Relaxed structures: R-3m B6P(10-11) on Fd-3m ZnFe2O4(110)

2 cells of B6P(10-11) on 1 of ZnFe2O4(110), with [1-210] along [1-10]; the film is strained by −0.8% and −1.8% in the plane and +0.5% along its normal. The learned potential PET-MAD placed the film on the substrate, for up to three pairs of terminations. DFT then relaxed up to 6 Å on each side of the interface, with the rest of the substrate held and the rest of the film rigid, and the same atoms of each slab alone.

The interface (96 B, 32 Fe, 64 O, 16 P and 16 Zn atoms), relaxed in r2SCAN+rVV10:
224
Lattice="5.9218 0 0 0 8.4461 0 0 0 56" pbc="T T F"
O 1.482 0.347 6.59
O 1.481 3.943 6.946
Fe 1.484 2.044 6.997
Zn 1.483 7.439 7.952
O 0.075 2.313 8.313
O 2.887 2.312 8.315
Fe 0.138 4.343 8.341
Fe 2.823 4.342 8.343
O 2.994 6.181 8.255
O 5.892 6.183 8.255
Zn 4.442 1.291 8.572
O 4.442 4.304 9.423
Fe 4.442 6.396 9.48
O 1.48 4.085 9.706
O 1.481 0.14 9.802
Fe 1.48 2.103 9.775
O 4.442 8.334 9.797
Zn 4.441 3.189 11.119
O 3.123 6.45 11.125
O 5.76 6.45 11.126
Fe 0.014 8.406 11.146
Fe 2.947 8.405 11.146
O 0.105 1.994 11.165
O 2.855 1.993 11.165
Zn 1.48 5.397 11.194
O 1.481 0.09 12.468
O 4.441 8.356 12.468
Fe 1.481 2.111 12.587
Fe 4.441 6.335 12.587
O 1.481 4.133 12.705
O 4.441 4.313 12.705
Zn 4.441 1.056 14.067
O 0.118 2.201 14.067
O 2.842 2.201 14.067
Fe 0 4.223 14.067
Fe 2.961 4.223 14.067
O 3.079 6.245 14.067
O 5.803 6.245 14.067
Zn 1.481 7.39 14.067
O 1.481 4.133 15.429
O 4.441 4.313 15.429
Fe 1.481 2.111 15.548
Fe 4.441 6.335 15.548
O 1.481 0.09 15.666
O 4.441 8.356 15.666
Fe 0 0 17.028
Fe 2.961 0 17.028
O 0.118 2.022 17.028
O 2.842 2.022 17.028
Zn 4.441 3.167 17.028
Zn 1.481 5.279 17.028
O 3.079 6.424 17.028
O 5.803 6.424 17.028
O 1.481 0.09 18.39
O 4.441 8.356 18.39
Fe 1.481 2.111 18.509
Fe 4.441 6.335 18.509
O 1.481 4.133 18.627
O 4.441 4.313 18.627
Zn 4.441 1.056 19.989
O 0.118 2.201 19.989
O 2.842 2.201 19.989
Fe 0 4.223 19.989
Fe 2.961 4.223 19.989
O 3.079 6.245 19.989
O 5.803 6.245 19.989
Zn 1.481 7.39 19.989
O 1.481 4.133 21.351
O 4.441 4.313 21.351
Fe 1.481 2.111 21.47
Fe 4.441 6.335 21.47
O 1.481 0.09 21.588
O 4.441 8.356 21.588
Fe 0 0 22.95
Fe 2.961 0 22.95
O 0.118 2.022 22.95
O 2.842 2.022 22.95
Zn 4.441 3.167 22.95
Zn 1.481 5.279 22.95
O 3.079 6.424 22.95
O 5.803 6.424 22.95
O 1.481 0.09 24.312
O 4.441 8.356 24.312
Fe 1.481 2.111 24.43
Fe 4.441 6.335 24.43
O 1.481 4.133 24.549
O 4.441 4.313 24.549
Zn 4.456 1.074 25.905
O 0.134 2.207 25.887
O 2.851 2.207 25.877
Fe 2.954 4.221 25.897
Fe 5.91 4.2 25.904
O 5.802 6.245 25.935
O 3.074 6.255 25.897
Zn 1.473 7.407 25.92
O 1.468 4.197 27.262
O 4.419 4.322 27.283
Fe 1.53 2.187 27.439
Fe 4.423 6.379 27.351
O 4.511 8.328 27.513
O 1.45 8.392 27.608
O 2.917 1.931 28.639
O 0.152 2.02 28.66
Zn 4.458 3.046 28.776
Zn 1.357 5.425 28.765
O 3.032 6.537 28.789
Fe 2.971 0.08 28.886
Fe 5.886 0.19 28.855
O 5.541 6.187 29.131
Fe 4.074 5.511 30.046
O 4.569 0.49 30.266
O 2.253 4.771 30.367
P 4.697 3.441 31.083
P 1.713 8.405 31.092
B 1.875 4.079 31.526
B 4.643 0.006 31.581
B 4.664 6.676 31.701
B 1.757 2.051 31.757
B 0.409 3.21 32.067
B 0.18 7.623 32.111
B 3.161 3.129 32.205
B 3.227 7.597 32.158
B 0.844 4.736 32.923
B 2.699 4.692 32.999
B 3.758 6.035 33.047
B 5.669 6.067 32.999
B 3.758 0.535 33.098
B 5.585 0.564 33.066
B 0.786 1.825 33.173
B 2.651 1.791 33.226
B 0.345 3.328 33.889
B 0.168 7.521 33.888
B 3.297 7.491 33.919
B 3.125 3.281 33.957
B 1.734 4.229 34.385
B 4.693 8.4 34.429
B 1.716 2.483 34.636
B 4.707 6.644 34.572
P 4.706 3.197 34.981
P 1.726 7.414 34.976
P 4.698 1.161 35.897
P 1.729 5.399 35.882
B 1.731 1.926 36.26
B 4.692 6.149 36.26
B 1.73 0.148 36.469
B 4.691 4.371 36.469
B 0.359 1.089 36.938
B 3.11 1.073 36.941
B 0.149 5.296 36.941
B 3.32 5.312 36.938
B 0.804 2.565 37.753
B 2.654 2.563 37.75
B 3.765 6.788 37.753
B 5.615 6.786 37.75
B 3.764 3.847 37.873
B 5.614 3.844 37.874
B 0.803 8.07 37.873
B 2.653 8.067 37.874
B 0.35 1.113 38.686
B 3.103 1.1 38.688
B 0.142 5.323 38.688
B 3.311 5.336 38.686
B 1.729 2.039 39.158
B 4.69 6.262 39.158
B 1.727 0.26 39.366
B 4.688 4.483 39.366
P 4.69 1.014 39.737
P 1.729 5.237 39.737
P 1.729 3.213 40.65
P 4.69 7.436 40.65
B 4.692 3.964 41.021
B 1.731 8.187 41.021
B 4.691 2.186 41.23
B 1.73 6.409 41.23
B 0.149 3.111 41.702
B 3.32 3.127 41.699
B 0.359 7.35 41.699
B 3.11 7.334 41.702
B 0.804 0.38 42.514
B 2.654 0.378 42.511
B 3.765 4.603 42.514
B 5.615 4.601 42.511
B 3.764 1.662 42.634
B 5.614 1.658 42.635
B 0.803 5.885 42.634
B 2.653 5.882 42.635
B 0.142 3.138 43.449
B 3.311 3.151 43.447
B 0.35 7.374 43.447
B 3.103 7.361 43.449
B 4.69 4.077 43.919
B 1.729 8.3 43.919
B 4.688 2.298 44.127
B 1.727 6.521 44.127
P 1.729 3.052 44.498
P 4.69 7.275 44.498
P 1.73 1.028 45.397
P 4.691 5.252 45.397
B 4.69 1.772 45.804
B 1.73 5.995 45.804
B 4.69 0.011 45.989
B 1.729 4.234 45.989
B 0.165 0.933 46.457
B 3.296 0.933 46.457
B 0.335 5.156 46.457
B 3.126 5.156 46.457
B 3.763 2.404 47.286
B 5.616 2.405 47.285
B 0.802 6.627 47.286
B 2.655 6.628 47.285
B 0.761 3.695 47.36
B 2.696 3.693 47.361
B 3.722 7.918 47.36
B 5.657 7.916 47.361
B 0.242 0.949 48.242
B 3.217 0.953 48.24
B 0.256 5.176 48.24
B 3.203 5.173 48.242
B 4.691 1.763 48.593
B 1.73 5.986 48.593
B 4.69 0.106 48.655
B 1.729 4.329 48.655
P 1.73 1.088 49.451
P 4.691 5.311 49.451

The strained slab of R-3m B6P(10-11) alone (96 B and 16 P atoms), relaxed in r2SCAN+rVV10:
112
Lattice="5.9218 0 0 0 8.4461 0 0 0 32" pbc="T T F"
P 1.737 0.072 6.742
P 4.697 2.366 6.738
B 1.736 3.74 7.441
B 4.698 0.466 7.54
B 4.698 7.137 7.477
B 1.737 1.971 7.576
B 3.206 3.003 7.85
B 0.248 7.857 7.839
B 3.225 7.857 7.84
B 0.267 3.003 7.85
B 0.754 4.725 8.51
B 2.719 4.725 8.509
B 3.748 6.156 8.58
B 5.647 6.156 8.58
B 3.756 0.611 9.016
B 5.64 0.611 9.015
B 0.835 1.836 9.081
B 2.638 1.836 9.081
B 0.331 3.382 9.632
B 3.143 3.382 9.631
B 0.178 7.513 9.64
B 3.295 7.513 9.641
B 1.737 4.347 10.015
B 4.698 6.636 10.258
B 4.698 8.357 10.254
B 1.737 2.615 10.386
P 4.697 3.262 10.703
P 1.736 7.439 10.713
P 4.7 1.198 11.642
P 1.739 5.443 11.586
B 1.737 1.973 11.985
B 4.698 6.196 11.985
B 1.737 0.195 12.194
B 4.697 4.418 12.194
B 0.365 1.136 12.662
B 3.116 1.12 12.666
B 0.155 5.343 12.666
B 3.326 5.359 12.662
B 0.81 2.612 13.478
B 2.66 2.61 13.475
B 3.771 6.835 13.478
B 5.621 6.833 13.475
B 3.77 3.894 13.598
B 5.62 3.891 13.599
B 0.809 8.117 13.598
B 2.659 8.114 13.599
B 3.109 1.147 14.413
B 0.356 1.16 14.411
B 0.148 5.37 14.413
B 3.317 5.383 14.411
B 1.735 2.086 14.883
B 4.696 6.309 14.883
B 1.733 0.307 15.091
B 4.694 4.53 15.091
P 4.696 1.061 15.462
P 1.735 5.284 15.462
P 1.735 3.26 16.375
P 4.696 7.483 16.375
B 4.698 4.011 16.746
B 1.737 8.234 16.746
B 4.697 2.233 16.955
B 1.737 6.456 16.955
B 0.155 3.158 17.427
B 3.326 3.174 17.423
B 0.365 7.397 17.423
B 3.116 7.381 17.427
B 0.81 0.427 18.239
B 2.66 0.425 18.236
B 3.771 4.65 18.239
B 5.621 4.648 18.236
B 3.77 1.709 18.359
B 5.62 1.705 18.36
B 0.809 5.932 18.359
B 2.659 5.929 18.36
B 0.148 3.185 19.174
B 3.317 3.198 19.172
B 0.356 7.421 19.172
B 3.109 7.408 19.174
B 4.696 4.123 19.644
B 1.735 8.347 19.644
B 4.694 2.345 19.852
B 1.733 6.568 19.852
P 1.735 3.099 20.223
P 4.696 7.322 20.223
P 1.736 1.075 21.121
P 4.697 5.298 21.121
B 4.696 1.819 21.529
B 1.736 6.042 21.529
B 4.696 0.058 21.713
B 1.735 4.281 21.713
B 0.171 0.981 22.182
B 3.302 0.98 22.182
B 0.341 5.203 22.182
B 3.132 5.203 22.182
B 3.769 2.451 23.011
B 5.622 2.452 23.01
B 0.808 6.674 23.011
B 2.661 6.675 23.01
B 0.767 3.741 23.085
B 2.702 3.74 23.086
B 3.728 7.965 23.085
B 5.663 7.963 23.086
B 0.248 0.996 23.967
B 3.223 0.999 23.965
B 0.262 5.223 23.965
B 3.209 5.22 23.967
B 4.697 1.81 24.318
B 1.736 6.033 24.318
B 4.696 0.153 24.38
B 1.735 4.376 24.38
P 1.736 1.135 25.176
P 4.697 5.358 25.176
